Relaxed surfaces of K2ZnN4 (Pbam)

Miller indices refer to the conventional cell with roughly a = 11.9 Å, b = 15.6 Å, c = 5.6 Å. A slab's termination, or an adsorbate's site, needn't be the most stable one. Unless it was free, the lattice is the bulk crystal's, which may come from another functional.

A (021) slab (48 K, 96 N and 24 Zn atoms), relaxed in r2SCAN+rVV10 with the first 60 atoms held:
168
Lattice="11.8906 0 0 0 19.1589 0 0 0 30.1327" pbc="T T F"
N 7.416 6.069 12.309
N 10.42 15.648 12.309
K 3.815 0.414 13.139
K 2.13 9.993 13.139
N 4.475 3.393 13.294
N 7.392 5.373 13.26
N 1.47 12.973 13.294
N 10.444 14.953 13.26
K 2.576 6.031 13.729
K 3.369 15.61 13.729
N 1.48 1.42 13.857
N 4.465 10.999 13.857
Zn 11.572 1.629 14.006
Zn 6.264 11.208 14.006
K 6.993 1.903 14.202
N 9.759 1.859 14.17
N 7.416 4.7 14.227
K 9.91 6.649 14.171
N 8.077 11.438 14.17
K 10.843 11.482 14.202
N 10.42 14.28 14.227
K 7.926 16.229 14.171
N 5.046 7.027 14.44
N 0.899 16.607 14.44
N 6.123 7.414 14.716
N 11.713 16.993 14.716
Zn 1.916 2.876 14.896
Zn 4.029 12.456 14.896
N 7.199 7.797 14.99
N 10.636 17.376 14.99
N 1.254 8.012 15.143
N 4.691 17.591 15.143
Zn 9.975 3.353 15.236
Zn 7.861 12.932 15.236
N 0.177 8.395 15.416
N 5.768 17.974 15.416
N 10.992 8.782 15.692
N 6.844 18.361 15.692
N 4.475 1.529 15.906
K 4.898 4.327 15.931
N 1.47 11.108 15.906
K 1.047 13.906 15.931
N 2.131 4.371 15.963
K 3.965 9.159 15.962
N 3.814 13.95 15.963
K 1.98 18.739 15.962
Zn 0.319 4.601 16.127
Zn 5.627 14.18 16.127
N 10.411 4.81 16.276
N 7.425 14.389 16.276
K 9.315 0.199 16.404
K 8.521 9.778 16.404
N 7.416 2.836 16.839
N 10.42 12.416 16.839
N 4.499 0.856 16.873
N 1.446 10.435 16.873
K 8.075 5.816 16.994
K 9.76 15.395 16.994
N 4.475 0.161 17.823
N 1.47 9.74 17.823
N 5.016 6.939 8.613
N 0.929 16.518 8.613
K 3.825 4.373 8.652
N 6.075 7.461 8.731
K 2.121 13.952 8.652
N 11.761 17.04 8.731
N 7.136 7.933 8.885
N 10.7 17.513 8.885
K 2.758 8.988 9.083
K 3.187 18.567 9.083
K 9.445 9.488 9.424
K 8.391 19.067 9.424
N 1.522 4.646 9.612
N 4.423 14.225 9.612
Zn 11.597 4.792 9.669
K 7.302 5.104 9.676
Zn 6.239 14.371 9.669
K 10.534 14.683 9.676
N 4.555 1.748 9.989
N 9.823 5.042 9.981
N 1.391 11.328 9.989
N 8.013 14.622 9.981
N 0.941 0.439 10.075
N 5.005 10.018 10.075
N 5.684 2.012 10.2
N 0.261 11.591 10.2
N 11.727 0.778 10.286
N 6.109 10.357 10.286
N 6.811 2.282 10.404
N 11.025 11.862 10.404
N 10.627 1.115 10.516
Zn 1.829 6.18 10.521
N 7.209 10.695 10.516
Zn 4.116 15.759 10.521
Zn 10.066 6.611 10.855
Zn 7.77 16.19 10.855
K 2.031 2.674 11.362
N 4.658 4.736 11.365
K 3.914 12.253 11.362
N 1.287 14.316 11.365
K 4.856 7.553 11.544
N 2.113 7.746 11.46
K 1.09 17.133 11.544
N 3.832 17.326 11.46
Zn 0.295 8.021 11.582
Zn 5.65 17.6 11.582
K 9.248 3.142 11.733
N 10.386 8.213 11.726
K 8.588 12.722 11.733
N 7.45 17.792 11.726
N 4.59 4.065 12.327
N 1.356 13.644 12.327
K 8.11 9.077 12.634
K 9.726 18.657 12.634
K 2.165 6.731 17.499
K 3.78 16.311 17.499
N 7.301 2.165 17.806
N 10.535 11.744 17.806
K 2.643 3.087 18.4
N 4.44 7.596 18.406
K 3.303 12.667 18.4
N 1.505 17.176 18.406
Zn 6.241 7.788 18.55
K 10.801 8.256 18.588
Zn 11.595 17.368 18.55
K 7.035 17.835 18.588
N 8.058 8.063 18.672
N 9.777 17.642 18.672
N 7.233 1.493 18.768
K 9.86 3.555 18.771
N 10.603 11.073 18.768
K 7.976 13.135 18.771
Zn 4.121 9.198 19.278
Zn 1.824 18.778 19.278
Zn 10.061 0.049 19.611
N 1.263 5.114 19.616
Zn 7.775 9.629 19.611
N 4.682 14.693 19.616
N 5.08 3.947 19.729
N 0.866 13.526 19.729
N 0.163 5.452 19.847
N 5.782 15.031 19.847
N 6.207 4.218 19.932
N 11.629 13.797 19.932
N 7.336 4.481 20.144
N 10.95 5.791 20.058
N 10.5 14.061 20.144
N 6.886 15.37 20.058
N 2.067 1.187 20.152
N 3.878 10.766 20.152
K 4.589 1.126 20.457
Zn 0.294 1.438 20.464
N 10.368 1.584 20.521
K 1.356 10.705 20.457
Zn 5.652 11.017 20.464
N 7.468 11.163 20.521
K 3.499 6.321 20.709
K 2.446 15.901 20.709
K 8.703 6.821 21.049
K 9.133 16.401 21.049
N 1.19 7.875 21.248
N 4.755 17.455 21.248
N 0.13 8.348 21.401
N 5.815 17.928 21.401
K 8.066 1.856 21.481
N 10.961 8.87 21.52
K 9.77 11.436 21.481
N 6.875 18.45 21.52

A (010) slab (16 K, 32 N and 8 Zn atoms), relaxed in r2SCAN+rVV10:
56
Lattice="5.5646 0 0 0 11.8906 0 0 0 30.8911" pbc="T T F"
N 2.782 1.434 7.714
N 2.782 0.326 8.12
K 0 2.006 8.459
N 2.782 11.122 8.545
K 2.782 4.001 9.068
N 0 4.445 9.441
K 2.782 8.555 9.573
Zn 0 6.261 9.664
N 0 8.054 10.026
K 0 10.77 10.151
N 1.606 1.42 10.746
N 3.959 1.42 10.746
N 2.782 1.399 10.754
Zn 0 4.039 11.241
Zn 0 7.806 11.852
N 1.605 10.416 12.388
N 2.782 10.437 12.37
N 3.959 10.416 12.388
K 0 1.042 13.077
K 2.782 3.363 13.136
N 0 3.796 13.069
Zn 0 5.603 13.383
N 0 7.398 13.65
K 2.782 7.909 13.86
N 2.782 0.909 14.386
K 0 9.736 14.869
N 2.782 11.724 14.864
N 2.782 10.649 15.338
N 2.782 4.704 15.553
K 0 3.79 16.022
N 2.782 5.779 16.027
N 2.782 6.854 16.505
K 2.782 1.963 17.031
N 0 1.452 17.241
Zn 0 11.548 17.508
K 0 6.987 17.814
K 2.782 9.308 17.755
N 0 9.742 17.822
N 1.605 4.47 18.503
N 2.782 4.492 18.522
N 3.959 4.47 18.503
Zn 0 1.86 19.039
Zn 0 9.985 19.65
N 2.782 7.345 20.137
N 1.606 7.366 20.146
N 3.959 7.366 20.146
K 0 4.824 20.74
N 0 2.109 20.865
Zn 0 0.316 21.228
K 2.782 2.609 21.318
N 0 10.391 21.45
K 2.782 9.946 21.823
N 2.782 5.176 22.346
K 0 7.952 22.432
N 2.782 6.271 22.772
N 2.782 7.379 23.178

A (100) slab (16 K, 32 N and 8 Zn atoms), relaxed in r2SCAN+rVV10 with the first 24 atoms held:
56
Lattice="5.5646 0 0 0 15.5951 0 0 0 26.6572" pbc="T T F"
N 2.782 12.774 11.255
K 0 14.106 11.403
N 2.782 3.767 11.61
N 1.605 0.803 11.826
N 2.782 0.789 11.802
N 3.96 0.803 11.826
N 0 9.88 11.836
Zn 0 8.09 12.272
K 2.782 10.155 12.336
K 0 3.318 12.486
N 0 6.254 12.487
K 2.782 6.201 12.932
K 2.782 13.998 13.725
K 0 11.116 14.171
N 0 14.052 14.17
K 2.782 2.357 14.321
Zn 0 0.293 14.385
N 0 2.082 14.821
N 1.605 8.601 14.831
N 3.96 8.601 14.831
N 2.782 8.587 14.855
N 2.782 11.564 15.047
K 0 6.309 15.254
N 2.782 4.977 15.402
K 2.782 9.492 7.741
N 0 9.446 8.207
K 0 12.351 8.188
K 2.782 5.284 8.443
Zn 0 7.617 8.444
N 0 5.835 8.834
N 1.607 14.712 8.789
N 2.782 14.726 8.79
N 3.958 14.712 8.789
N 2.782 11.762 9.135
K 0 1.338 9.337
N 2.782 2.724 9.498
Zn 0 9.678 10.035
N 2.782 12.268 10.193
N 2.782 3.246 10.552
Zn 0 6.031 10.652
Zn 0 13.829 16.005
N 2.782 11.044 16.105
N 2.782 4.47 16.464
Zn 0 1.88 16.622
N 2.782 10.522 17.159
K 0 9.135 17.32
N 2.782 3.965 17.522
N 0 13.633 17.823
N 1.607 6.915 17.868
N 2.782 6.928 17.868
N 3.958 6.915 17.868
K 2.782 13.082 18.214
Zn 0 15.415 18.213
N 0 1.649 18.45
K 0 4.554 18.469
K 2.782 1.694 18.916

A (111) slab (48 K, 96 N and 24 Zn atoms), relaxed in r2SCAN+rVV10 with the first 62 atoms held:
168
Lattice="13.1283 0 0 2.3586 16.3893 0 0 0 30.2697" pbc="T T F"
K 12.699 9.855 12.576
K 3.975 3.542 12.702
K 7.797 7.596 12.663
K 11.384 2.594 12.811
K 2.078 6.648 12.772
K 6.482 0.335 12.898
N 1.014 4.075 13.28
K 6.539 11.434 13.285
N 0.711 0.899 13.471
K 11.718 14.57 13.617
N 6.481 3.129 13.801
N 8.758 13.798 13.774
N 8.776 9.947 13.905
N 1.686 10.726 13.898
N 1.686 1.207 14.05
N 9.751 9.355 14.193
N 13.665 3.757 14.309
K 11.923 6.278 14.267
Zn 14.419 12.486 14.272
K 5.999 15.274 14.261
Zn 8.122 2.624 14.445
Zn 6.676 4.848 14.452
N 10.726 8.767 14.482
N 11.421 11.887 14.466
N 2.661 1.518 14.63
K 4.956 7.974 14.616
Zn 3.315 10.736 14.702
N 14.224 14.261 14.75
N 8.28 13.454 14.794
N 3.678 5.22 14.96
N 9.752 2.145 15.091
N 7.071 6.494 15.178
N 13.144 3.419 15.31
N 4.957 10.768 15.52
N 10.9 11.575 15.475
N 1.033 7.121 15.64
Zn 2.738 14.293 15.568
K 11.867 0.665 15.653
Zn 10.146 3.792 15.818
Zn 8.7 6.016 15.825
N 7.759 13.142 15.804
N 8.454 16.262 15.787
K 4.899 2.361 16.003
N 3.157 4.883 15.961
K 13.181 9.755 16.009
Zn 4.762 12.543 15.998
N 9.43 15.674 16.077
N 2.008 7.433 16.22
N 4.367 14.303 16.372
N 10.404 15.082 16.365
N 10.341 5.51 16.469
N 10.423 11.231 16.496
K 7.463 10.459 16.653
N 2.983 7.741 16.799
N 2.68 4.564 16.99
K 12.642 13.595 16.985
K 10.34 8.305 17.372
K 1.616 1.992 17.497
K 5.438 6.046 17.459
K 9.025 1.044 17.607
K 12.847 5.098 17.568
K 6.482 15.175 17.694
K 14.889 12.4 7.761
K 10.734 8.468 7.979
K 6.165 5.134 8.158
N 3.425 5.897 8.395
N 11.197 11.233 8.383
N 3.542 2.415 8.465
K 8.987 12.863 8.468
N 12.244 10.759 8.625
N 13.284 10.244 8.849
N 10.358 15.23 8.758
N 8.684 4.903 8.999
N 4.318 2.841 9.226
N 3.818 12.617 9.233
K 11.771 0.791 9.331
N 2.986 5.486 9.403
K 5.934 0.6 9.484
Zn 10.306 4.221 9.515
K 1.346 7.688 9.516
Zn 3.625 14.421 9.53
Zn 8.951 6.552 9.692
Zn 5.531 12.465 9.807
N 13.524 13.751 9.752
N 10.329 14.908 9.893
N 5.13 3.239 10
K 7.124 9.578 9.965
N 3.416 16.159 10.084
K 1.27 2.605 10.315
N 11.869 3.604 10.255
N 6.117 6.881 10.292
N 9.417 8.23 10.343
N 2.502 5.114 10.416
N 7.247 12.358 10.509
N 13.039 13.086 10.59
Zn 5.102 16.07 10.809
Zn 12.354 5.278 10.872
N 8.34 1.323 10.985
Zn 11.01 7.617 11.013
N 10.241 14.582 11.021
N 3.235 8.742 11.122
Zn 7.089 14.128 11.072
K 2.346 11.403 11.194
N 9.317 0.785 11.343
K 7.387 3.893 11.26
N 5.545 6.52 11.257
N 12.589 12.41 11.448
N 12.653 7.007 11.517
N 6.765 15.868 11.538
N 4.262 9.05 11.594
N 10.301 0.245 11.706
K 9.759 11.965 11.896
N 5.29 9.36 12.077
K 14.978 15.219 12.186
N 5.026 6.184 12.258
N 11.796 2.456 18.012
K 4.203 9.81 18.084
N 13.891 15.669 18.192
K 9.421 13.064 18.374
N 6.521 8.394 18.564
N 12.415 9.161 18.732
N 14.919 15.979 18.676
N 4.169 1.633 18.753
N 6.592 12.619 18.821
N 7.505 7.855 18.927
N 11.277 2.12 19.013
K 9.435 4.747 19.009
K 3.706 13.626 19.076
N 2.817 16.287 19.148
N 8.939 10.447 19.248
Zn 12.092 10.901 19.198
Zn 5.812 1.023 19.256
N 8.482 7.317 19.285
Zn 4.468 3.362 19.398
Zn 14.078 8.96 19.461
N 6.142 11.943 19.68
N 11.934 12.671 19.761
N 7.405 0.41 19.927
N 1.192 3.526 19.854
N 10.705 1.759 19.978
N 4.953 5.036 20.014
K 2.424 6.035 19.955
N 2.637 8.87 20.186
N 11.692 5.4 20.269
K 12.057 15.451 20.304
N 8.852 10.121 20.376
N 5.657 11.278 20.518
Zn 13.65 12.564 20.463
Zn 7.871 2.087 20.578
Zn 2.427 10.608 20.74
K 2.348 0.951 20.754
Zn 6.516 4.419 20.755
K 10.889 8.04 20.785
N 0.708 3.153 20.866
K 5.051 7.849 20.939
N 12.504 5.798 21.043
N 2.235 12.412 21.037
N 8.138 3.736 21.271
N 5.897 14.785 21.421
N 8.823 9.799 21.512
N 6.937 14.27 21.645
N 13.28 6.225 21.805
K 10.193 12.166 21.801
N 13.397 2.743 21.875
N 7.984 13.796 21.887
K 10.657 3.505 22.112
K 6.088 0.172 22.29
K 4.292 12.63 22.509

A (111) slab (80 K, 160 N and 40 Zn atoms), relaxed in r2SCAN+rVV10 with the first 62 atoms held:
280
Lattice="13.1283 0 0 2.3586 16.3893 0 0 0 39.8612" pbc="T T F"
K 10.34 8.305 17.372
K 1.616 1.992 17.497
K 5.438 6.046 17.459
K 9.025 1.044 17.607
K 12.847 5.098 17.568
K 6.482 15.175 17.694
N 11.784 2.526 18.076
K 4.18 9.885 18.081
N 13.839 15.738 18.266
K 9.36 13.02 18.413
N 4.122 1.58 18.597
N 6.399 12.249 18.57
N 6.418 8.398 18.701
N 12.455 9.176 18.693
N 14.815 16.046 18.845
N 7.392 7.805 18.988
N 11.307 2.207 19.105
K 9.565 4.728 19.063
Zn 12.06 10.936 19.068
K 3.641 13.724 19.056
Zn 5.764 1.074 19.241
Zn 4.317 3.298 19.248
N 8.368 7.217 19.278
N 9.063 10.337 19.262
K 2.597 6.425 19.412
N 2.661 16.358 19.426
Zn 14.085 9.186 19.498
N 11.866 12.711 19.546
N 5.922 11.904 19.59
N 1.319 3.671 19.756
N 7.393 0.596 19.887
N 4.712 4.944 19.974
N 10.786 1.869 20.106
N 2.598 9.219 20.316
N 8.542 10.025 20.271
N 11.802 5.571 20.436
Zn 13.507 12.743 20.364
K 11.867 15.505 20.449
Zn 7.788 2.242 20.613
Zn 6.341 4.466 20.621
N 5.401 11.592 20.6
N 6.096 14.712 20.583
K 2.54 0.812 20.799
N 0.798 3.333 20.757
K 10.823 8.205 20.805
Zn 2.403 10.993 20.793
N 7.071 14.124 20.873
N 12.777 5.883 21.016
N 2.008 12.753 21.168
N 8.046 13.532 21.161
N 7.983 3.961 21.265
N 8.064 9.681 21.292
K 5.104 8.91 21.448
N 13.752 6.191 21.595
N 13.449 3.015 21.786
K 10.283 12.045 21.781
K 7.982 6.755 22.167
K 12.386 0.442 22.293
K 3.079 4.496 22.255
K 10.489 3.548 22.364
K 9.025 15.883 22.402
K 4.123 13.625 22.49
N 10.948 10.117 7.293
N 12.045 9.846 7.611
K 10.735 7.272 7.665
N 13.142 9.536 7.922
K 6.269 5.107 8.133
K 14.737 11.91 8.158
N 3.513 5.759 8.345
N 3.558 2.226 8.66
K 9.483 12.135 8.658
N 8.855 5.12 8.831
N 10.456 14.745 8.989
K 11.907 0.956 9.201
N 3.859 12.57 9.16
K 6.01 0.34 9.336
N 4.432 2.681 9.285
N 3.097 5.371 9.37
K 1.38 7.581 9.364
Zn 3.63 14.369 9.433
Zn 10.363 4.294 9.45
Zn 5.597 12.425 9.666
N 5.342 3.106 9.924
Zn 8.886 6.596 9.907
K 7.083 9.493 9.928
N 3.402 16.097 10.034
N 11.886 3.613 10.219
N 10.391 14.606 10.157
N 6.114 6.759 10.342
K 1.312 2.57 10.421
N 2.639 5.014 10.401
N 11.701 11.621 10.371
N 7.272 12.263 10.451
N 12.691 12.226 10.567
N 9.291 8.201 10.709
Zn 5.113 15.996 10.716
N 8.334 1.211 10.841
Zn 12.371 5.297 10.82
N 13.7 12.805 10.76
Zn 7.115 14.042 10.983
Zn 10.992 7.648 11.076
N 3.131 8.72 11.115
N 9.349 0.731 11.175
K 7.535 3.824 11.217
N 5.534 6.475 11.328
N 10.288 14.466 11.322
N 12.685 7.024 11.42
N 6.784 15.79 11.43
N 10.37 0.247 11.514
N 4.162 9.024 11.582
K 2.957 11.587 11.566
N 5.183 9.362 12.065
K 9.567 11.809 12.068
K 14.963 15.157 12.134
N 5.003 6.215 12.345
K 12.875 9.786 12.448
K 4.071 3.539 12.625
K 2.056 6.509 12.699
K 6.455 0.311 12.841
K 11.493 2.511 12.771
K 7.681 7.663 12.847
N 0.973 4.008 13.164
K 6.503 11.454 13.257
N 0.718 0.836 13.566
K 11.747 14.681 13.662
N 6.538 3.118 13.778
N 8.512 13.657 13.85
N 1.66 10.736 14.008
N 1.72 1.193 14.06
N 8.718 9.929 14.113
K 5.976 15.295 14.144
N 0.556 3.746 14.235
K 11.895 6.248 14.162
N 9.738 9.36 14.26
N 11.433 11.929 14.282
Zn 8.171 2.606 14.432
N 10.756 8.795 14.413
Zn 14.398 12.492 14.355
Zn 6.697 4.821 14.47
N 2.728 1.547 14.559
K 4.894 7.941 14.668
Zn 3.297 10.739 14.795
N 14.215 14.279 14.754
N 8.148 13.389 14.938
N 3.633 5.152 14.97
N 9.803 2.14 15.08
N 13.218 3.462 15.278
N 7.044 6.452 15.259
N 10.98 11.652 15.335
N 4.977 10.789 15.526
Zn 2.747 14.317 15.542
N 14.142 7.103 15.551
K 11.903 0.681 15.681
N 8.439 16.249 15.735
Zn 10.183 3.794 15.795
Zn 8.698 5.996 15.855
K 4.91 2.36 15.981
N 3.129 4.858 15.993
K 13.141 9.722 16.007
Zn 4.789 12.571 15.996
N 7.741 13.148 16.015
N 9.422 15.675 16.025
N 1.965 7.429 16.162
N 4.378 14.331 16.342
N 10.405 15.096 16.316
N 10.368 5.518 16.444
N 10.568 11.345 16.395
K 7.449 10.441 16.699
N 2.914 7.755 16.775
N 2.668 4.584 17.042
K 12.627 13.609 17.006
N 9.437 0.956 22.819
K 1.836 8.32 22.855
N 11.549 14.174 23.087
K 7.015 11.488 23.162
N 1.737 0.022 23.417
N 4.058 6.833 23.546
N 10.085 7.598 23.519
N 3.896 10.584 23.466
N 12.499 14.5 23.699
N 5.042 6.254 23.836
N 6.722 8.782 23.847
N 8.976 0.682 23.868
K 7.195 3.18 23.881
Zn 9.675 9.358 23.865
K 14.451 12.207 23.854
Zn 5.765 15.933 24.006
Zn 1.922 1.746 24.066
N 6.024 5.68 24.127
K 13.33 4.859 24.18
Zn 11.717 7.612 24.319
N 9.486 11.14 24.335
N 13.45 14.826 24.31
N 3.484 10.278 24.527
N 12.015 2.078 24.583
N 7.42 15.478 24.603
N 2.302 3.4 24.781
N 8.472 0.388 24.892
N 6.315 8.54 24.923
N 13.377 7.65 25.107
Zn 11.166 11.191 25.066
K 9.569 13.988 25.193
N 9.377 3.993 25.303
Zn 5.408 0.719 25.391
Zn 3.934 2.934 25.429
N 3.707 13.134 25.448
Zn 13.194 9.437 25.506
N 11.549 1.794 25.626
N 3.03 10 25.579
N 4.725 12.569 25.601
K 8.487 6.635 25.717
N 5.746 12 25.749
K 2.569 15.681 25.7
N 10.385 4.347 25.801
N 12.803 11.194 25.854
N 5.952 8.272 26.012
N 5.566 2.422 26.083
K 2.717 7.248 26.199
N 11.387 4.704 26.295
K 7.961 10.476 26.605
N 11.131 1.532 26.697
K 5.65 5.229 27.021
K 6.782 14.267 27.014
K 0.611 3.029 27.09
K 8.034 2.001 27.236
K 12.408 15.42 27.162
K 14.717 12.143 27.413
N 9.461 15.714 27.516
K 12.629 6.772 27.727
K 4.897 10.12 27.794
N 9.28 12.567 27.796
N 1.735 5.293 28.347
K 11.506 10.342 28.295
N 10.301 12.905 28.279
N 7.679 6.139 28.431
N 14.907 14.905 28.441
N 4.175 7.463 28.54
N 8.929 15.454 28.533
K 4.57 1.716 28.644
N 2.756 4.809 28.686
N 11.332 13.209 28.746
Zn 3.472 14.281 28.785
Zn 7.348 7.888 28.878
Zn 12.863 0.243 29.041
N 3.771 4.329 29.02
Zn 9.35 5.933 29.145
N 13.892 9.124 29.101
N 5.173 13.728 29.153
N 1.773 9.703 29.294
K 10.793 2.97 29.44
N 7.191 9.667 29.41
N 9.466 0.526 29.46
N 2.762 10.308 29.49
N 8.35 15.17 29.519
N 13.347 1.927 29.642
N 4.073 7.324 29.704
N 11.061 5.832 29.828
N 6.763 2.435 29.937
K 7.381 12.436 29.933
Zn 5.578 15.333 29.954
Zn 8.866 9.504 30.195
Zn 1.741 1.246 30.411
Zn 10.833 7.56 30.428
N 9.007 0.169 30.491
K 6.095 5.2 30.525
K 13.084 14.348 30.497
N 7.673 2.859 30.576
K 13.326 4.584 30.66
N 10.604 9.359 30.701
N 4.007 7.184 30.872
N 3.25 0.42 31.031
N 8.547 3.314 31.202
K 4.981 9.794 31.203
N 10.951 16.17 31.517
K 5.836 0.433 31.728
K 12.855 10.019 31.704
N 14.449 12.394 31.939
K 3.728 14.657 32.196
N 2.418 12.083 32.251
N 3.516 11.812 32.569

A (011) slab (48 K, 96 N and 24 Zn atoms), relaxed in r2SCAN+rVV10 with the first 91 atoms held:
168
Lattice="11.8906 0 0 0 16.5581 0 0 0 33.2372" pbc="T T F"
N 10.636 0.743 12.506
N 4.475 4.178 12.481
N 4.691 0.991 12.594
N 10.42 14.114 12.619
K 2.13 9.693 12.745
N 5.768 1.434 12.753
N 6.844 1.882 12.912
N 7.416 5.691 13.021
K 1.98 2.319 13.068
N 4.465 10.857 13.16
Zn 6.264 11.099 13.247
K 9.315 3.035 13.324
N 8.077 11.365 13.342
K 10.843 11.416 13.36
N 4.499 3.795 13.595
Zn 4.029 12.542 13.762
Zn 7.861 13.094 13.959
N 7.392 5.282 14.126
K 2.576 6.043 14.397
K 1.047 14.22 14.361
N 3.814 14.271 14.379
Zn 5.627 14.537 14.474
N 7.425 14.779 14.56
N 4.475 3.387 14.7
K 9.91 6.759 14.652
N 5.046 7.196 14.808
N 6.123 7.643 14.968
K 9.76 15.943 14.975
N 7.199 8.087 15.126
N 1.47 11.522 15.102
N 7.416 4.9 15.239
N 1.254 8.335 15.215
K 3.815 0.479 15.366
N 0.177 8.778 15.373
N 10.992 9.226 15.533
N 10.42 13.035 15.641
K 3.965 9.663 15.689
N 1.48 1.643 15.781
Zn 11.572 1.884 15.867
K 8.521 10.379 15.944
K 6.993 2.202 15.98
N 9.759 2.151 15.962
N 1.446 11.139 16.215
Zn 1.916 3.328 16.382
Zn 9.975 3.88 16.579
N 10.444 12.626 16.746
K 4.898 5.006 16.981
N 2.131 5.057 16.999
K 3.369 13.387 17.017
Zn 0.319 5.323 17.094
N 10.411 5.565 17.181
N 1.47 10.731 17.32
K 7.926 14.103 17.273
N 0.899 14.54 17.429
K 8.075 6.729 17.596
N 11.713 14.988 17.588
N 4.475 2.308 17.722
N 10.636 15.431 17.747
N 4.691 15.679 17.835
N 10.42 12.244 17.86
K 2.13 7.823 17.986
N 5.768 16.122 17.993
N 6.844 0.012 18.153
K 1.98 0.449 18.309
N 7.416 3.821 18.262
N 4.465 8.987 18.401
Zn 6.264 9.228 18.488
K 9.315 1.165 18.565
N 8.077 9.495 18.583
K 10.843 9.546 18.601
N 4.499 1.925 18.836
Zn 4.029 10.672 19.003
Zn 7.861 11.224 19.2
N 7.392 3.412 19.367
K 2.576 4.173 19.638
K 1.047 12.35 19.602
N 3.814 12.401 19.62
Zn 5.627 12.667 19.715
N 7.425 12.909 19.801
N 4.475 1.517 19.941
K 9.91 4.889 19.893
N 5.046 5.326 20.049
N 6.123 5.773 20.209
K 9.76 14.073 20.216
N 1.47 9.652 20.343
N 7.199 6.217 20.367
N 7.416 3.029 20.48
N 1.254 6.465 20.456
N 0.177 6.908 20.614
K 3.815 15.167 20.607
N 10.992 7.356 20.774
K 2.76 7.643 9.169
N 5.082 5.578 9.255
N 6.126 6.136 9.325
K 9.561 8.181 9.325
N 7.167 6.658 9.446
N 5.096 8.919 9.78
N 6.182 9.365 9.791
N 7.265 9.82 9.818
N 1.473 10.025 9.784
K 3.78 3.166 9.871
N 0.329 10.294 9.862
N 11.077 10.547 9.947
N 2.219 13.463 10.194
K 3.907 11.304 10.438
N 9.633 14.518 10.435
K 8.81 11.902 10.61
N 1.482 3.582 10.738
Zn 11.554 3.732 10.702
K 7.263 4.041 10.787
N 9.781 4.087 10.91
N 1.709 12.934 11.114
Zn 1.793 5.291 11.254
Zn 10.05 5.803 11.422
N 10.063 14.314 11.512
N 2.105 7.035 11.77
Zn 0.288 7.343 11.833
K 4.831 6.914 11.914
N 10.375 7.551 11.919
K 3.262 15.356 11.855
N 1.255 12.386 12.054
K 8.091 16.083 12.137
K 8.077 8.642 12.426
N 11.71 0.272 12.481
N 0.901 16.37 12.475
K 3.989 7.796 20.891
K 7.043 0.336 21.08
Zn 11.643 -0.001 21.242
K 8.469 8.473 21.24
N 1.558 16.338 21.188
N 9.825 0.296 21.272
N 10.613 11.471 21.271
N 1.463 9.192 21.433
Zn 1.947 1.515 21.685
Zn 10.061 2.05 21.81
N 2.124 3.269 22.184
Zn 0.323 3.485 22.317
K 4.741 3.587 22.333
N 10.769 10.994 22.343
N 10.419 3.771 22.351
K 3.405 11.703 22.362
N 1.496 8.698 22.498
K 7.95 12.238 22.519
N 4.75 14.006 23.034
N 5.849 14.411 23.108
K 8.005 4.254 23.195
K 2.223 5.806 23.243
N 6.954 14.809 23.164
N 4.608 6.61 23.346
N 4.764 0.62 23.35
K 10.611 6.442 23.432
N 10.895 10.529 23.412
N 5.796 1.142 23.551
Zn 6.388 6.842 23.625
N 6.837 1.686 23.703
N 1.015 13.08 23.66
K 2.508 15.56 23.721
N 8.194 7.089 23.773
N 11.792 13.43 23.813
K 9.147 16.173 23.87
Zn 4.262 8.298 24.029
N 10.676 13.773 23.976
Zn 7.96 8.813 24.37
N 3.996 10.062 24.413
Zn 5.776 10.383 24.632
N 7.589 10.587 24.613
K 1.499 10.311 24.762
K 9.582 11.643 25.623
